Relaxed structures: C2/c GdNbO4(010) on Fddd Ag2SO4(111)

3 cells of GdNbO4(010) on 2 of Ag2SO4(111), with [100] along [10-1]; the film is strained by +1.6% and −3.8% in the plane and +1.1% along its normal. The learned potential PET-MAD placed the film on the substrate, for up to three pairs of terminations. DFT then relaxed up to 6 Å on each side of the interface, with the rest of the substrate held and the rest of the film rigid, and the same atoms of each slab alone.

The strained slab of C2/c GdNbO4(010) alone (24 Gd, 24 Nb and 96 O atoms), relaxed in r2SCAN+rVV10:
144
Lattice="1.4271 6.7893 0 -11.6821 0 0 0 0 34.56" pbc="T T F"
O -9.987 0.402 6.591
O -1.919 2.11 6.591
O -5.618 2.665 6.591
O -9.231 4.373 6.591
O -1.248 4.928 6.591
O -4.861 6.636 6.591
Gd -2.297 0.124 7.563
Gd -9.609 2.388 7.563
Gd -5.24 4.65 7.563
Nb -5.953 1.256 7.693
Nb -1.583 3.519 7.693
Nb -8.896 5.782 7.693
O -4.257 0.716 8.492
O -7.65 1.796 8.492
O 0.113 2.979 8.492
O -3.28 4.059 8.492
O -7.199 5.242 8.492
O 1.09 6.323 8.492
O -9.82 0.741 9.316
O -2.086 1.772 9.316
O -5.45 3.004 9.316
O -9.398 4.035 9.316
O -1.08 5.267 9.316
O -5.028 6.298 9.316
Nb -8.138 0.125 10.041
Nb -3.768 2.388 10.042
Nb 0.602 4.651 10.042
Gd -0.112 1.256 10.377
Gd -7.424 3.52 10.377
Gd -3.054 5.783 10.377
O -4.394 1.121 11.232
O -7.512 1.392 11.232
O -0.024 3.384 11.232
O -3.142 3.655 11.232
O -7.336 5.647 11.232
O 1.228 5.918 11.232
O -10.271 1.129 12.179
O -1.632 1.384 12.181
O -5.902 3.392 12.179
O -8.944 3.647 12.181
O -1.532 5.655 12.179
O -4.575 5.91 12.181
Gd -5.953 1.257 13.039
Gd -1.584 3.52 13.039
Gd -8.896 5.783 13.039
Nb -2.297 0.125 13.361
Nb -9.609 2.389 13.361
Nb -5.24 4.652 13.361
O -3.97 0.723 14.129
O -7.934 1.794 14.131
O 0.4 2.986 14.129
O -3.565 4.057 14.131
O -6.912 5.249 14.129
O 0.805 6.32 14.131
O -10.118 0.66 14.861
O -1.785 1.856 14.863
O -5.748 2.923 14.861
O -9.097 4.119 14.863
O -1.378 5.186 14.861
O -4.728 6.382 14.863
Nb -0.111 1.254 15.629
Nb -7.424 3.517 15.629
Nb -3.054 5.78 15.629
Gd -8.138 0.123 15.953
Gd -3.768 2.387 15.953
Gd 0.602 4.65 15.953
O -3.816 0.251 16.81
O -8.088 2.261 16.813
O -11.128 2.514 16.81
O -3.718 4.524 16.813
O -6.759 4.777 16.81
O 0.652 6.787 16.813
O -9.658 0.253 17.749
O -2.246 2.26 17.748
O -5.288 2.516 17.749
O -9.558 4.524 17.748
O -0.919 4.779 17.749
O -5.188 6.787 17.748
Gd -2.297 0.126 18.608
Gd -9.609 2.389 18.608
Gd -5.24 4.652 18.608
Nb -5.953 1.257 18.93
Nb -1.583 3.52 18.93
Nb -8.896 5.783 18.93
O -4.278 0.662 19.7
O -7.626 1.854 19.698
O 0.092 2.925 19.7
O -3.256 4.118 19.698
O -7.221 5.188 19.7
O 1.114 6.381 19.698
O -9.811 0.724 20.432
O -2.092 1.791 20.43
O -5.441 2.987 20.432
O -9.404 4.054 20.43
O -1.072 5.25 20.432
O -5.035 6.318 20.43
Nb -8.137 0.122 21.198
Nb -3.768 2.385 21.198
Nb 0.602 4.648 21.198
Gd -0.112 1.255 21.522
Gd -7.424 3.518 21.522
Gd -3.054 5.781 21.522
O -4.431 1.129 22.382
O -7.472 1.383 22.379
O -0.062 3.392 22.382
O -3.103 3.646 22.379
O -7.374 5.656 22.382
O -10.415 5.909 22.379
O -10.249 1.112 23.3
O -1.659 1.4 23.3
O -5.879 3.375 23.3
O -8.971 3.663 23.3
O -1.509 5.638 23.3
O -4.601 5.926 23.3
Gd -5.956 1.257 24.144
Gd -1.586 3.52 24.144
Gd -8.898 5.783 24.144
Nb -2.3 0.126 24.47
Nb -9.612 2.389 24.47
Nb -5.243 4.652 24.47
O -3.982 0.754 25.191
O -7.929 1.762 25.193
O 0.388 3.017 25.191
O -3.559 4.025 25.193
O -6.925 5.28 25.191
O 0.811 6.288 25.193
O -10.104 0.716 26.031
O -1.805 1.798 26.029
O -5.734 2.979 26.031
O -9.117 4.061 26.029
O -1.364 5.242 26.031
O -4.747 6.324 26.029
Nb -0.114 1.254 26.832
Nb -7.427 3.517 26.832
Nb -3.057 5.78 26.832
Gd -8.14 0.124 26.902
Gd -3.77 2.387 26.902
Gd 0.6 4.65 26.902
O -4.148 0.428 27.905
O -7.762 2.081 27.907
O 0.221 2.692 27.905
O -3.392 4.344 27.907
O -7.091 4.955 27.905
O 0.978 6.607 27.907
